Relaxed surfaces of Ba5V5O14 (P-3m1)

Miller indices refer to the conventional cell with roughly a = 5.9 Å, c = 12.3 Å. A slab's termination, or an adsorbate's site, needn't be the most stable one. Unless it was free, the lattice is the bulk crystal's, which may come from another functional.

A (01-11) slab with H added as an adsorbate (20 Ba, 1 H, 56 O and 20 V atoms, net moment 29 μB), relaxed in r2SCAN+U with the first 27 atoms held:
97
Lattice="11.5464 0 0 -2.8866 13.0772 0 0 0 25.0746" pbc="T T F"
Ba 8.65 12.978 7.23
Ba 0.082 9.914 7.324
Ba 5.688 9.902 7.314
O 2.884 10.187 7.409
O 8.661 10.303 7.394
O 10.268 4.675 7.821
Ba 8.63 6.682 7.799
Ba 2.931 6.754 7.848
O 4.51 4.699 7.856
O 7.077 4.671 7.857
O 1.315 4.757 7.89
O -0.007 7.435 7.958
O 5.772 7.427 7.96
O 6.094 12.344 7.992
O -0.341 12.375 8.001
V 5.803 3.164 8.1
V -0.012 3.252 8.162
O 10.168 1.746 8.334
O 1.375 1.823 8.288
O 4.324 1.849 8.381
O 7.195 1.812 8.382
V 8.631 0.845 8.741
V 2.903 0.882 8.728
V 5.768 5.599 8.907
V 0.027 5.656 8.868
V 2.887 10.324 9.133
V 8.659 10.297 9.144
O 1.475 9.423 9.64
O 7.246 9.383 9.618
O -1.426 9.462 9.638
O 4.358 9.52 9.661
O 2.749 11.857 9.786
O 8.585 11.882 9.752
O 0.01 3.841 9.948
O 5.764 3.865 9.948
V 5.775 7.939 9.94
V 0.002 7.965 9.947
O -1.324 6.429 10.062
O 7.09 6.419 10.086
O 1.337 6.483 10.104
O 4.423 6.472 10.106
Ba 2.904 4.036 10.174
Ba 8.613 3.997 10.16
O 2.859 0.83 10.564
O 8.627 0.751 10.555
Ba 5.74 1.318 10.776
Ba -0.018 1.335 10.884
Ba 0.084 11.162 11.294
Ba 5.961 11.151 11.277
Ba 8.679 7.85 11.682
Ba 2.868 7.902 11.765
O 0.031 8.453 12.007
O 5.773 8.454 12.002
Ba -0.033 5.186 12.389
Ba 5.752 5.163 12.391
O 7.23 2.693 12.454
O 9.932 2.742 12.486
O 4.182 2.8 12.471
V 8.603 1.214 12.599
V 2.857 1.298 12.641
O 1.454 2.758 12.607
O 8.621 5.301 12.578
O 2.757 5.297 12.683
O 8.578 10.392 12.738
O 2.6 10.456 12.807
O 4.335 12.711 12.86
O 1.483 12.96 12.903
O -1.306 12.767 12.965
O 7.167 12.847 12.978
V 2.84 11.999 13.424
V 8.684 11.992 13.435
V 8.547 3.511 13.656
V 2.875 3.56 13.693
V 5.797 8.327 13.803
V 0.028 8.364 13.828
O 4.353 7.324 14.129
O -1.508 7.411 14.147
O 1.476 7.39 14.183
O 7.292 7.362 14.205
V 8.69 5.917 14.387
V 2.931 6.114 14.453
O 8.595 1.746 14.603
O 2.881 1.796 14.638
O 7.305 4.452 14.638
Ba -0.188 2.308 14.678
Ba 5.712 2.389 14.684
O 9.901 4.503 14.728
O 6.077 9.84 14.651
O -0.337 9.872 14.671
O 4.071 4.515 14.756
O 1.482 4.564 14.923
O 2.874 12.179 15.138
O 8.683 12.116 15.237
Ba 5.707 12.346 15.226
Ba 8.668 9.348 15.275
Ba 0.006 12.388 15.264
H 1.671 4.409 15.854

A (01-11) slab with H added as an adsorbate (20 Ba, 1 H, 56 O and 20 V atoms, net moment 29 μB), relaxed in r2SCAN+U with the first 27 atoms held:
97
Lattice="11.5464 0 0 -2.8866 13.0772 0 0 0 25.0746" pbc="T T F"
Ba 8.65 12.978 7.23
Ba 0.082 9.914 7.324
Ba 5.688 9.902 7.314
O 2.884 10.187 7.409
O 8.661 10.303 7.394
O 10.268 4.675 7.821
Ba 8.63 6.682 7.799
Ba 2.931 6.754 7.848
O 4.51 4.699 7.856
O 7.077 4.671 7.857
O 1.315 4.757 7.89
O -0.007 7.435 7.958
O 5.772 7.427 7.96
O 6.094 12.344 7.992
O -0.341 12.375 8.001
V 5.803 3.164 8.1
V -0.012 3.252 8.162
O 10.168 1.746 8.334
O 1.375 1.823 8.288
O 4.324 1.849 8.381
O 7.195 1.812 8.382
V 8.631 0.845 8.741
V 2.903 0.882 8.728
V 5.768 5.599 8.907
V 0.027 5.656 8.868
V 2.887 10.324 9.133
V 8.659 10.297 9.144
O 1.511 9.376 9.645
O 7.155 9.401 9.605
O -1.31 9.527 9.598
O 4.35 9.517 9.677
O 2.681 11.848 9.814
O 0 3.837 9.944
V 5.756 7.916 9.938
V 0.011 7.956 9.939
O 8.57 11.854 9.95
O 5.771 3.83 9.955
Ba 2.9 4.032 10.137
Ba 8.634 3.999 10.108
O -1.339 6.439 10.063
O 1.331 6.438 10.141
O 4.406 6.441 10.108
O 7.08 6.419 10.117
O 8.624 0.741 10.59
O 2.89 0.832 10.571
Ba 5.734 1.289 10.743
Ba 0.02 1.31 10.849
Ba 0.076 11.209 11.14
Ba 6.011 11.132 11.222
Ba 8.647 7.883 11.629
Ba 2.891 7.896 11.76
O -0.019 8.488 11.992
O 5.732 8.404 12.051
O 7.307 2.556 12.448
Ba 0.003 5.185 12.351
Ba 5.725 5.171 12.354
O 1.487 2.717 12.528
O 9.941 2.732 12.483
V 8.658 1.175 12.574
V 2.886 1.278 12.644
O 4.223 2.788 12.572
O 8.64 5.265 12.55
O 2.912 5.263 12.687
O 8.451 10.335 12.9
O 2.608 10.413 12.899
O 4.375 12.651 12.878
O -1.348 12.802 12.925
O 1.508 12.936 12.904
O 7.211 12.923 12.94
V 2.859 11.972 13.439
V 8.697 11.965 13.392
V 8.599 3.519 13.645
V 2.813 3.536 13.701
V -0.051 8.372 13.772
V 5.731 8.266 13.868
O 1.366 7.315 14.129
O -1.583 7.416 14.09
O 4.261 7.317 14.174
O 7.248 7.289 14.23
V 8.649 5.896 14.32
O 8.628 1.709 14.531
V 2.754 6.095 14.451
O 2.891 1.766 14.648
Ba 5.795 2.219 14.609
O 7.286 4.386 14.567
Ba -0.051 2.41 14.707
O 1.595 4.482 14.746
O 9.888 4.514 14.727
O -0.358 9.824 14.718
O 6.033 9.752 14.76
O 4.188 4.517 14.936
O 2.893 12.208 15.147
O 8.676 12.007 15.216
Ba -0.008 12.332 15.24
Ba 5.786 12.278 15.205
Ba 8.623 9.295 15.339
H 3.971 4.33 15.854

A (01-11) slab with H added as an adsorbate (20 Ba, 1 H, 56 O and 20 V atoms, net moment 29 μB), relaxed in r2SCAN+U with the first 27 atoms held:
97
Lattice="11.5464 0 0 -2.8866 13.0772 0 0 0 25.0746" pbc="T T F"
Ba 8.65 12.978 7.23
Ba 0.082 9.914 7.324
Ba 5.688 9.902 7.314
O 2.884 10.187 7.409
O 8.661 10.303 7.394
O 10.268 4.675 7.821
Ba 8.63 6.682 7.799
Ba 2.931 6.754 7.848
O 4.51 4.699 7.856
O 7.077 4.671 7.857
O 1.315 4.757 7.89
O -0.007 7.435 7.958
O 5.772 7.427 7.96
O 6.094 12.344 7.992
O -0.341 12.375 8.001
V 5.803 3.164 8.1
V -0.012 3.252 8.162
O 10.168 1.746 8.334
O 1.375 1.823 8.288
O 4.324 1.849 8.381
O 7.195 1.812 8.382
V 8.631 0.845 8.741
V 2.903 0.882 8.728
V 5.768 5.599 8.907
V 0.027 5.656 8.868
V 2.887 10.324 9.133
V 8.659 10.297 9.144
O 1.486 9.405 9.633
O 7.247 9.381 9.627
O -1.422 9.466 9.628
O 4.363 9.535 9.668
O 2.694 11.853 9.787
O 8.602 11.879 9.754
O 0.003 3.847 9.945
V 5.768 7.936 9.943
V -0.001 7.968 9.943
O 5.759 3.86 9.951
O -1.334 6.439 10.053
O 7.079 6.411 10.096
O 1.325 6.479 10.12
O 4.411 6.472 10.091
Ba 2.901 4.033 10.176
Ba 8.618 3.996 10.157
O 8.63 0.736 10.555
O 2.885 0.83 10.565
Ba 5.758 1.309 10.761
Ba -0.016 1.329 10.892
Ba 0.112 11.199 11.239
Ba 5.982 11.096 11.351
Ba 8.648 7.863 11.675
Ba 2.894 7.894 11.768
O 5.735 8.412 12.031
O 0.005 8.499 11.985
O 7.258 2.665 12.438
Ba -0.029 5.181 12.394
Ba 5.748 5.161 12.396
O 1.468 2.711 12.537
O 9.955 2.75 12.494
O 4.196 2.816 12.541
V 8.638 1.203 12.591
V 2.887 1.286 12.637
O 8.631 5.312 12.572
O 2.898 5.287 12.682
O 8.579 10.395 12.735
O 2.631 10.444 12.818
O 4.363 12.713 12.875
O 1.525 12.966 12.906
O -1.258 12.744 12.957
O 7.188 12.836 12.977
V 2.871 11.986 13.433
V 8.716 11.999 13.429
V 2.806 3.543 13.697
V 8.575 3.483 13.67
V -0.033 8.39 13.774
V 5.725 8.289 13.868
O 1.381 7.342 14.144
O -1.557 7.447 14.085
O 4.266 7.344 14.186
O 7.245 7.327 14.248
V 8.641 5.906 14.348
V 2.75 6.099 14.455
O 8.616 1.737 14.604
O 2.91 1.792 14.642
Ba 5.811 2.236 14.601
O 7.287 4.406 14.606
O 6.074 9.848 14.617
O 1.587 4.504 14.743
O 9.884 4.526 14.743
O -0.336 9.857 14.696
Ba -0.077 2.45 14.759
O 4.184 4.546 14.919
O 2.902 12.19 15.148
O 8.714 12.1 15.233
Ba 5.775 12.348 15.232
Ba 8.639 9.344 15.262
Ba 0.018 12.368 15.263
H 4.005 4.365 15.846

A (01-11) slab with H added as an adsorbate (20 Ba, 1 H, 56 O and 20 V atoms, net moment 29 μB), relaxed in r2SCAN+U with the first 27 atoms held:
97
Lattice="11.5464 0 0 -2.8866 13.0772 0 0 0 25.0746" pbc="T T F"
Ba 8.65 12.978 7.23
Ba 0.082 9.914 7.324
Ba 5.688 9.902 7.314
O 2.884 10.187 7.409
O 8.661 10.303 7.394
O 10.268 4.675 7.821
Ba 8.63 6.682 7.799
Ba 2.931 6.754 7.848
O 4.51 4.699 7.856
O 7.077 4.671 7.857
O 1.315 4.757 7.89
O -0.007 7.435 7.958
O 5.772 7.427 7.96
O 6.094 12.344 7.992
O -0.341 12.375 8.001
V 5.803 3.164 8.1
V -0.012 3.252 8.162
O 10.168 1.746 8.334
O 1.375 1.823 8.288
O 4.324 1.849 8.381
O 7.195 1.812 8.382
V 8.631 0.845 8.741
V 2.903 0.882 8.728
V 5.768 5.599 8.907
V 0.027 5.656 8.868
V 2.887 10.324 9.133
V 8.659 10.297 9.144
O 1.483 9.408 9.63
O 7.251 9.381 9.631
O -1.428 9.474 9.638
O 4.37 9.538 9.662
O 2.705 11.866 9.747
O 8.583 11.881 9.739
O 0.001 3.846 9.943
V 5.769 7.934 9.945
V -0.006 7.968 9.943
O 5.766 3.853 9.956
Ba 8.622 3.992 10.145
O -1.342 6.439 10.052
O 7.081 6.41 10.099
O 1.32 6.475 10.122
O 4.414 6.469 10.09
Ba 2.907 4.031 10.168
O 8.631 0.737 10.559
O 2.884 0.84 10.562
Ba 5.74 1.272 10.778
Ba 0.013 1.325 10.874
Ba 5.946 11.119 11.345
Ba 0.195 11.2 11.294
Ba 8.643 7.861 11.673
Ba 2.893 7.912 11.771
O 5.746 8.406 12.039
O -0.022 8.469 11.988
Ba -0.008 5.182 12.376
Ba 5.722 5.162 12.392
O 7.297 2.562 12.464
O 1.458 2.747 12.517
O 9.921 2.733 12.482
O 4.208 2.814 12.533
V 8.658 1.192 12.596
V 2.873 1.302 12.632
O 8.64 5.28 12.574
O 2.902 5.304 12.678
O 2.615 10.441 12.654
O 8.5 10.416 12.772
O 4.478 12.73 12.924
O -1.316 12.792 12.939
O 1.469 12.96 12.94
O 7.235 12.953 12.927
V 2.903 11.934 13.449
V 8.695 12.012 13.436
V 8.581 3.501 13.711
V 2.812 3.563 13.687
V -0.048 8.38 13.777
V 5.73 8.288 13.87
O 1.376 7.349 14.148
O -1.581 7.437 14.112
O 4.27 7.347 14.188
O 7.247 7.314 14.249
V 8.648 5.906 14.343
V 2.749 6.106 14.458
O 2.887 1.811 14.635
O 8.664 1.765 14.596
Ba 5.761 2.138 14.578
O 7.271 4.386 14.571
Ba -0.025 2.43 14.741
O 1.582 4.524 14.739
O 6.055 9.829 14.657
O -0.362 9.859 14.669
O 9.882 4.527 14.751
O 4.199 4.565 14.896
O 8.679 12.085 15.224
O 2.934 12.293 15.197
Ba 0.099 12.375 15.224
Ba 8.628 9.348 15.293
Ba 5.706 12.345 15.264
H 4.071 4.389 15.833

A (01-11) slab with H added as an adsorbate (20 Ba, 1 H, 56 O and 20 V atoms, net moment 27 μB), relaxed in r2SCAN+U with the first 27 atoms held:
97
Lattice="11.5464 0 0 -2.8866 13.0772 0 0 0 25.0746" pbc="T T F"
Ba 8.65 12.978 7.23
Ba 0.082 9.914 7.324
Ba 5.688 9.902 7.314
O 2.884 10.187 7.409
O 8.661 10.303 7.394
O 10.268 4.675 7.821
Ba 8.63 6.682 7.799
Ba 2.931 6.754 7.848
O 4.51 4.699 7.856
O 7.077 4.671 7.857
O 1.315 4.757 7.89
O -0.007 7.435 7.958
O 5.772 7.427 7.96
O 6.094 12.344 7.992
O -0.341 12.375 8.001
V 5.803 3.164 8.1
V -0.012 3.252 8.162
O 10.168 1.746 8.334
O 1.375 1.823 8.288
O 4.324 1.849 8.381
O 7.195 1.812 8.382
V 8.631 0.845 8.741
V 2.903 0.882 8.728
V 5.768 5.599 8.907
V 0.027 5.656 8.868
V 2.887 10.324 9.133
V 8.659 10.297 9.144
O 1.485 9.406 9.63
O 7.254 9.378 9.63
O -1.426 9.475 9.638
O 4.369 9.54 9.664
O 8.578 11.879 9.747
O 2.7 11.865 9.751
O 0.002 3.849 9.941
V 5.766 7.933 9.947
V -0.009 7.968 9.944
O 5.766 3.851 9.955
O -1.345 6.44 10.049
Ba 8.625 3.993 10.144
O 7.078 6.409 10.101
O 1.317 6.475 10.124
O 4.411 6.469 10.091
Ba 2.906 4.032 10.171
O 8.638 0.738 10.566
O 2.881 0.842 10.561
Ba 5.737 1.267 10.787
Ba 0.022 1.333 10.87
Ba 5.953 11.122 11.334
Ba 0.201 11.203 11.288
Ba 8.64 7.858 11.677
Ba 2.887 7.915 11.777
O 5.738 8.409 12.044
O -0.034 8.469 11.986
Ba -0.009 5.186 12.38
Ba 5.721 5.163 12.393
O 7.299 2.551 12.463
O 1.468 2.751 12.51
O 4.21 2.819 12.541
O 9.926 2.75 12.471
V 8.662 1.184 12.59
V 2.88 1.302 12.64
O 8.638 5.287 12.569
O 2.904 5.306 12.685
O 2.535 10.433 12.682
O 8.467 10.405 12.802
O 4.473 12.683 12.913
O -1.336 12.811 12.928
O 1.474 12.983 12.93
O 7.243 12.962 12.915
V 2.886 11.927 13.45
V 8.694 12.006 13.425
V 8.59 3.499 13.688
V 2.811 3.565 13.687
V -0.053 8.385 13.777
V 5.725 8.282 13.877
O -1.583 7.437 14.114
O 1.369 7.351 14.147
O 4.261 7.345 14.19
O 7.243 7.309 14.247
V 8.645 5.902 14.342
V 2.74 6.105 14.463
O 8.664 1.746 14.566
O 2.88 1.811 14.642
Ba 5.761 2.144 14.587
O 7.277 4.381 14.562
Ba -0.025 2.424 14.73
O 1.574 4.524 14.74
O 9.885 4.519 14.742
O 6.045 9.809 14.687
O -0.373 9.862 14.672
O 4.185 4.553 14.921
O 8.685 12.06 15.218
O 2.928 12.31 15.195
Ba 0.092 12.373 15.222
Ba 8.622 9.34 15.312
Ba 5.697 12.328 15.251
H 3.996 4.352 15.843

A (01-11) slab with H added as an adsorbate (20 Ba, 1 H, 56 O and 20 V atoms, net moment 27 μB), relaxed in r2SCAN+U with the first 27 atoms held:
97
Lattice="11.5464 0 0 -2.8866 13.0772 0 0 0 25.0746" pbc="T T F"
Ba 8.65 12.978 7.23
Ba 0.082 9.914 7.324
Ba 5.688 9.902 7.314
O 2.884 10.187 7.409
O 8.661 10.303 7.394
O 10.268 4.675 7.821
Ba 8.63 6.682 7.799
Ba 2.931 6.754 7.848
O 4.51 4.699 7.856
O 7.077 4.671 7.857
O 1.315 4.757 7.89
O -0.007 7.435 7.958
O 5.772 7.427 7.96
O 6.094 12.344 7.992
O -0.341 12.375 8.001
V 5.803 3.164 8.1
V -0.012 3.252 8.162
O 10.168 1.746 8.334
O 1.375 1.823 8.288
O 4.324 1.849 8.381
O 7.195 1.812 8.382
V 8.631 0.845 8.741
V 2.903 0.882 8.728
V 5.768 5.599 8.907
V 0.027 5.656 8.868
V 2.887 10.324 9.133
V 8.659 10.297 9.144
O 1.478 9.418 9.635
O 7.253 9.38 9.622
O -1.429 9.469 9.647
O 4.366 9.53 9.659
O 2.735 11.867 9.748
O 8.57 11.88 9.746
O 0.008 3.845 9.945
V 5.775 7.935 9.942
V -0.003 7.964 9.949
O 5.772 3.855 9.953
Ba 8.622 3.993 10.146
O -1.333 6.428 10.059
O 7.092 6.418 10.092
O 1.33 6.479 10.107
O 4.424 6.468 10.106
Ba 2.911 4.032 10.167
O 2.858 0.842 10.559
O 8.635 0.752 10.565
Ba 5.724 1.273 10.801
Ba 0.018 1.33 10.86
Ba 0.179 11.166 11.334
Ba 5.942 11.163 11.282
Ba 8.678 7.847 11.682
Ba 2.867 7.922 11.776
O 0.007 8.421 12.013
O 5.783 8.446 12.017
Ba -0.009 5.187 12.375
Ba 5.723 5.158 12.395
O 7.27 2.562 12.494
O 9.904 2.731 12.462
O 4.194 2.795 12.468
V 8.63 1.193 12.598
V 2.854 1.302 12.635
O 1.45 2.781 12.575
O 8.636 5.27 12.576
O 2.774 5.307 12.681
O 2.551 10.451 12.676
O 8.461 10.394 12.791
O 4.471 12.681 12.902
O -1.368 12.82 12.93
O 1.429 12.969 12.922
O 7.227 12.97 12.919
V 2.868 11.958 13.437
V 8.671 11.993 13.425
V 8.565 3.513 13.693
V 2.872 3.569 13.684
V 5.809 8.32 13.815
V 0.025 8.35 13.836
O 4.361 7.318 14.137
O 7.307 7.347 14.208
O -1.512 7.39 14.185
O 1.474 7.386 14.191
V 8.706 5.907 14.372
V 2.946 6.107 14.458
O 2.837 1.808 14.636
O 8.664 1.758 14.575
Ba -0.128 2.249 14.643
O 7.299 4.418 14.595
O -0.364 9.874 14.633
Ba 5.657 2.291 14.666
O 4.09 4.513 14.745
O 9.906 4.489 14.731
O 6.061 9.804 14.712
O 1.486 4.569 14.913
O 8.666 12.084 15.219
O 2.906 12.334 15.184
Ba 0.088 12.385 15.222
Ba 8.663 9.344 15.313
Ba 5.642 12.328 15.25
H 1.668 4.402 15.844

A (01-11) slab (20 Ba, 56 O and 20 V atoms, net moment 28 μB), relaxed in r2SCAN+U with the first 27 atoms held:
96
Lattice="11.5464 0 0 -2.8866 13.0772 0 0 0 25.0746" pbc="T T F"
Ba 8.65 12.978 7.23
Ba 0.082 9.914 7.324
Ba 5.688 9.902 7.314
O 2.884 10.187 7.409
O 8.661 10.303 7.394
O 10.268 4.675 7.821
Ba 8.63 6.682 7.799
Ba 2.931 6.754 7.848
O 4.51 4.699 7.856
O 7.077 4.671 7.857
O 1.315 4.757 7.89
O -0.007 7.435 7.958
O 5.772 7.427 7.96
O 6.094 12.344 7.992
O -0.341 12.375 8.001
V 5.803 3.164 8.1
V -0.012 3.252 8.162
O 10.168 1.746 8.334
O 1.375 1.823 8.288
O 4.324 1.849 8.381
O 7.195 1.812 8.382
V 8.631 0.845 8.741
V 2.903 0.882 8.728
V 5.768 5.599 8.907
V 0.027 5.656 8.868
V 2.887 10.324 9.133
V 8.659 10.297 9.144
O 1.484 9.408 9.635
O 7.254 9.377 9.625
O -1.425 9.472 9.645
O 4.369 9.539 9.664
O 8.571 11.88 9.744
O 2.71 11.864 9.757
O 0.005 3.842 9.945
V 5.776 7.932 9.943
V -0.003 7.962 9.95
O 5.77 3.85 9.954
O -1.34 6.435 10.052
O 7.089 6.416 10.095
O 1.325 6.478 10.11
O 4.422 6.474 10.095
Ba 2.905 4.031 10.154
Ba 8.623 3.999 10.157
O 8.626 0.744 10.563
O 2.865 0.822 10.562
Ba 5.754 1.281 10.776
Ba -0.016 1.314 10.858
Ba 5.972 11.132 11.321
Ba 0.165 11.168 11.31
Ba 8.664 7.858 11.681
Ba 2.879 7.918 11.783
O 0.005 8.425 12.01
O 5.763 8.442 12.025
Ba 0.002 5.192 12.386
Ba 5.689 5.16 12.405
O 7.259 2.547 12.515
O 1.471 2.618 12.521
O 9.891 2.716 12.483
O 4.122 2.786 12.47
V 8.631 1.196 12.61
V 2.86 1.258 12.61
O 2.854 5.288 12.602
O 8.644 5.269 12.578
O 2.494 10.469 12.728
O 8.515 10.421 12.771
O 4.463 12.688 12.907
O 1.453 13.03 12.893
O 7.221 12.954 12.944
O -1.311 12.767 12.951
V 2.86 11.984 13.432
V 8.682 12.011 13.454
V 8.56 3.497 13.735
V 2.81 3.584 13.708
V 0.018 8.334 13.822
V 5.765 8.298 13.85
O 4.323 7.312 14.136
O -1.54 7.409 14.126
O 1.449 7.318 14.166
O 7.286 7.334 14.227
V 8.671 5.905 14.343
V 2.892 6.003 14.426
O 2.878 1.786 14.584
O 8.665 1.766 14.611
O 7.273 4.421 14.584
O 1.526 4.454 14.636
Ba 5.64 2.317 14.702
Ba -0.066 2.369 14.727
O -0.329 9.826 14.702
O 6.073 9.829 14.659
O 4.11 4.51 14.754
O 9.885 4.507 14.752
O 8.693 12.094 15.234
Ba 0.091 12.34 15.244
O 2.889 12.33 15.178
Ba 8.662 9.334 15.293
Ba 5.646 12.341 15.262
